Relaxed point defects in Ba2As7Br (P21/m)

Each is one defect in a periodic cell, named by the atoms that it adds and removes. Nearby atoms may have rearranged, and its site needn't be the most stable one. Unless it was free, the lattice is the bulk crystal's, which may come from another functional.

One interstitial H atom (As42Ba12Br6H, charge +1), relaxed in r2SCAN:
61
Lattice="6.7101 7.1751 0.0995 5.6465 0 12.3921 13.4203 -7.1751 0.1991" pbc="T T T"
As 3.228 1.744 0.57
As 9.942 1.768 0.621
As 16.715 1.737 0.76
As 5.526 1.763 1.165
As 12.244 1.772 1.222
As 12.303 -5.444 1.256
Ba 5.964 -1.835 1.926
Ba 5.94 5.355 1.948
Ba 12.743 -1.781 2.071
As 8.861 -4.052 2.345
As 2.098 0.417 2.31
As 8.785 0.467 2.368
As 8.775 3.072 2.352
As 15.477 -4.147 2.509
As 15.532 0.491 2.514
As 5.269 1.769 3.564
As 11.961 1.778 3.62
As 12.018 -5.406 3.654
As 10.543 -3.534 3.93
As 3.794 -0.1 3.874
As 10.462 -0.071 3.941
As 10.456 3.618 3.928
As 17.16 -3.579 4.063
As 17.181 -0.03 4.124
Br 7.122 -1.851 5.096
Br 20.564 -1.842 5.303
Br 13.864 -1.592 5.281
Ba 8.057 1.77 5.622
Ba 14.701 1.917 5.637
Ba 14.772 -5.498 5.732
Ba 17.754 -1.96 6.927
Ba 10.963 -1.824 6.862
Ba 10.973 5.298 6.89
Br 5.188 1.833 7.323
Br 11.937 1.812 7.45
H 15.801 0.027 7.573
Br 18.632 1.83 7.552
As 8.571 0.011 8.533
As 15.248 -3.682 8.639
As 8.537 3.489 8.575
As 15.264 3.501 8.665
As 21.974 0.005 8.755
As 13.74 -1.876 8.983
As 15.182 0.073 8.988
As 13.761 5.355 8.971
As 20.462 -1.835 9.068
As 10.251 -0.508 10.115
As 16.914 -3.201 10.247
As 17.136 -0.651 10.193
As 10.2 4.058 10.156
As 16.947 4.059 10.241
As 23.646 -0.518 10.335
Ba 19.799 -5.436 10.697
Ba 19.799 1.751 10.723
Ba 12.945 1.981 10.666
As 13.536 -1.644 11.373
As 13.491 5.413 11.377
As 20.179 -1.826 11.472
As 9.088 -1.794 11.865
As 15.855 -1.819 11.959
As 22.474 -1.806 12.084

One interstitial H atom (As42Ba12Br6H, charge -1), loosely relaxed in r2SCAN:
61
Lattice="6.7101 7.1751 0.0995 5.6465 0 12.3921 13.4203 -7.1751 0.1991" pbc="T T T"
As 3.246 1.793 0.58
As 10.007 1.793 0.685
As 5.558 1.812 1.138
As 16.408 1.757 1.054
As 12.071 -5.465 1.291
As 12.311 1.76 1.274
Ba 6.068 -1.813 1.965
Ba 5.999 5.417 1.996
Ba 12.665 -1.883 2.082
H 15.68 -1.319 2.062
As 2.096 0.468 2.309
As 8.843 0.489 2.421
As 8.862 3.126 2.405
As 15.524 -4.062 2.507
As 8.779 -3.798 2.556
As 15.479 0.124 2.642
As 5.299 1.794 3.538
As 11.944 -5.4 3.72
As 12.054 1.75 3.675
As 3.795 -0.058 3.858
As 10.508 -0.07 3.996
As 10.567 3.612 3.977
As 17.219 -3.537 4.079
As 10.61 -3.428 4.068
As 17.274 -0.14 4.246
Br 7.111 -1.628 5.162
Br 13.9 -1.967 5.281
Br 20.625 -1.868 5.356
Ba 8.086 1.802 5.622
Ba 14.896 1.855 5.648
Ba 14.768 -5.356 5.721
Ba 11.044 -1.805 6.929
Ba 10.978 5.348 6.883
Ba 17.741 -1.887 7.054
Br 5.242 1.842 7.342
Br 12.022 1.809 7.425
Br 18.691 1.815 7.597
As 8.588 0.055 8.58
As 8.574 3.505 8.582
As 15.28 -3.663 8.713
As 15.356 0.029 8.651
As 22.005 0.045 8.747
As 15.297 3.533 8.685
As 13.81 -1.78 9
As 13.793 5.381 8.998
As 20.513 -1.806 9.109
As 10.274 -0.468 10.147
As 10.299 4.054 10.105
As 16.968 -3.129 10.287
As 17.01 -0.523 10.251
As 23.71 -0.504 10.286
As 16.979 4.093 10.258
Ba 13.138 1.772 10.601
Ba 19.775 -5.39 10.749
Ba 19.826 1.786 10.757
As 13.529 -1.778 11.395
As 13.519 5.392 11.404
As 20.286 -1.801 11.511
As 9.116 -1.768 11.893
As 15.83 -1.791 12.008
As 22.608 -1.809 12.053

One interstitial H atom (As42Ba12Br6H, atomic moments summing to 0.5 μB), relaxed in r2SCAN:
61
Lattice="6.7101 7.1751 0.0995 5.6465 0 12.3921 13.4203 -7.1751 0.1991" pbc="T T T"
As 3.25 1.787 0.57
As 10.051 1.757 0.674
As 16.459 1.751 1.009
As 5.554 1.805 1.158
As 12.118 -5.436 1.25
As 12.351 1.741 1.295
Ba 5.997 -1.752 1.965
H 15.709 -1.173 2.022
Ba 6.019 5.37 1.979
Ba 12.638 -1.881 2.07
As 2.102 0.486 2.319
As 8.905 -3.649 2.375
As 8.872 0.471 2.417
As 8.885 3.076 2.392
As 15.506 -4.081 2.494
As 15.535 0.22 2.683
As 5.286 1.821 3.558
As 12.017 -5.377 3.656
As 12.064 1.765 3.69
As 3.782 -0.027 3.896
As 10.537 -0.071 4.012
As 10.564 3.612 3.98
As 10.487 -3.545 4.103
As 17.188 -3.513 4.063
As 17.354 -0.108 4.246
Br 7.117 -1.649 5.14
Br 13.883 -1.861 5.251
Br 20.621 -1.88 5.348
Ba 8.083 1.783 5.635
Ba 14.793 -5.347 5.763
Ba 14.811 1.705 5.754
Ba 10.975 5.366 6.885
Ba 11.034 -1.784 6.959
Ba 17.753 -1.901 7.065
Br 5.225 1.837 7.337
Br 11.977 1.738 7.458
Br 18.671 1.871 7.553
As 8.58 0.045 8.585
As 8.576 3.508 8.573
As 15.272 -3.669 8.718
As 15.345 0.023 8.691
As 15.282 3.531 8.671
As 22 0.039 8.769
As 13.803 -1.794 9.018
As 13.779 5.377 8.992
As 20.508 -1.813 9.115
As 10.295 4.05 10.104
As 10.253 -0.487 10.166
As 16.961 -3.144 10.292
As 17.013 -0.539 10.26
As 23.711 -0.509 10.301
As 16.953 4.069 10.263
Ba 13.13 1.785 10.625
Ba 19.796 -5.393 10.716
Ba 19.796 1.774 10.728
As 13.529 -1.789 11.415
As 13.504 5.377 11.398
As 20.275 -1.816 11.519
As 9.094 -1.799 11.9
As 15.83 -1.807 12.02
As 22.597 -1.828 12.055
